Relaxed structures: Fm-3m NaCl(100) on Amm2 KNbO3(100)

2 cells of NaCl(100) on 2 of KNbO3(100), with [010] along [010]; the film is strained by +2.7% and +2.4% in the plane and −0.8% along its normal. The learned potential PET-MAD placed the film on the substrate, for up to three pairs of terminations. DFT then relaxed up to 6 Å on each side of the interface, with the rest of the substrate held and the rest of the film rigid, and the same atoms of each slab alone.

The interface (14 Cl, 10 K, 14 Na, 10 Nb and 30 O atoms), relaxed in r2SCAN+rVV10:
78
Lattice="-4.0121 4.025 0 -4.038 -4.025 0 0 0 53.76" pbc="T T F"
K -3.964 0.061 7.165
O -5.939 2.098 7.263
Nb -2.054 -2.048 9.016
O -4.005 -1.91 9.137
O -5.933 0.022 9.141
O -1.949 0.147 9.157
O -3.867 2.069 9.157
Nb -2.005 2.011 9.429
K -8.046 0.001 11.224
O -5.977 -1.949 11.27
K -4.016 0.008 11.251
O -5.964 2.078 11.328
Nb -2.086 -2.08 13.271
O -3.967 -1.966 13.271
O -5.991 0.064 13.271
O -1.966 0.064 13.271
Nb -2.074 1.945 13.271
O -3.954 2.059 13.271
O -5.982 -1.951 15.253
O -1.957 -1.951 15.253
K -4.038 -0.013 15.253
K -0.013 -0.013 15.253
Nb -2.086 -2.08 17.236
O -3.967 -1.966 17.236
O -5.991 0.064 17.236
O -1.966 0.064 17.236
Nb -2.074 1.945 17.236
O -3.954 2.059 17.236
O -5.982 -1.951 19.219
O -1.957 -1.951 19.219
K -4.038 -0.013 19.219
K -0.013 -0.013 19.219
Nb -2.086 -2.08 21.201
O -3.967 -1.966 21.201
O -5.991 0.064 21.201
O -1.966 0.064 21.201
Nb -2.074 1.945 21.201
O -3.954 2.059 21.201
K -4.033 -4.02 23.213
O -1.96 -1.954 23.201
O -5.98 -1.949 23.164
K -4.027 -0.001 23.246
Nb -2.021 -2.014 25.039
O -3.889 -1.951 25.299
O -1.911 0.027 25.31
O -5.976 0.142 25.299
O -3.991 2.114 25.311
Nb -2.04 1.979 25.429
K -3.979 -3.966 27.177
O -5.965 -1.935 27.203
Na -5.938 -1.913 29.644
Cl -3.919 0.096 29.903
Cl -7.948 0.095 30.097
Na -5.931 2.103 30.223
Cl -5.941 -1.918 32.729
Na -3.922 0.094 32.735
Na -7.949 0.094 32.835
Cl -5.929 2.106 32.849
Na -5.942 -1.919 35.557
Cl -7.948 0.094 35.557
Cl -3.923 0.094 35.557
Na -5.929 2.106 35.557
Cl -5.942 -1.919 38.311
Na -7.948 0.094 38.311
Na -3.923 0.094 38.311
Cl -5.929 2.106 38.311
Na -5.942 -1.919 41.064
Cl -7.948 0.094 41.064
Cl -3.923 0.094 41.064
Na -5.929 2.106 41.064
Cl -5.942 -1.921 43.807
Na -7.936 0.099 43.838
Na -3.911 0.099 43.838
Cl -5.929 2.104 43.807
Na -5.939 -1.92 46.522
Na -5.926 2.105 46.522
Cl -7.946 0.09 46.623
Cl -3.921 0.09 46.623

The strained slab of Fm-3m NaCl(100) alone (14 Cl and 14 Na atoms), relaxed in r2SCAN+rVV10:
28
Lattice="-4.0121 4.025 0 -4.038 -4.025 0 0 0 30.24" pbc="T T F"
Cl -7.951 0.09 6.808
Cl -3.926 0.09 6.815
Na -5.943 -1.92 6.91
Na -5.93 2.101 6.919
Cl -5.947 -1.921 9.625
Na -7.955 0.09 9.59
Na -3.924 0.09 9.586
Cl -5.934 2.104 9.623
Na -5.947 -1.918 12.366
Cl -7.953 0.095 12.366
Cl -3.928 0.095 12.366
Na -5.934 2.107 12.366
Cl -5.947 -1.918 15.12
Na -7.953 0.095 15.12
Na -3.928 0.095 15.12
Cl -5.934 2.107 15.12
Na -5.947 -1.918 17.873
Cl -7.953 0.095 17.873
Cl -3.928 0.095 17.873
Na -5.934 2.107 17.873
Cl -5.947 -1.92 20.616
Na -7.941 0.1 20.647
Na -3.916 0.1 20.647
Cl -5.934 2.105 20.616
Na -5.944 -1.919 23.331
Na -5.931 2.106 23.331
Cl -7.951 0.091 23.432
Cl -3.926 0.091 23.432
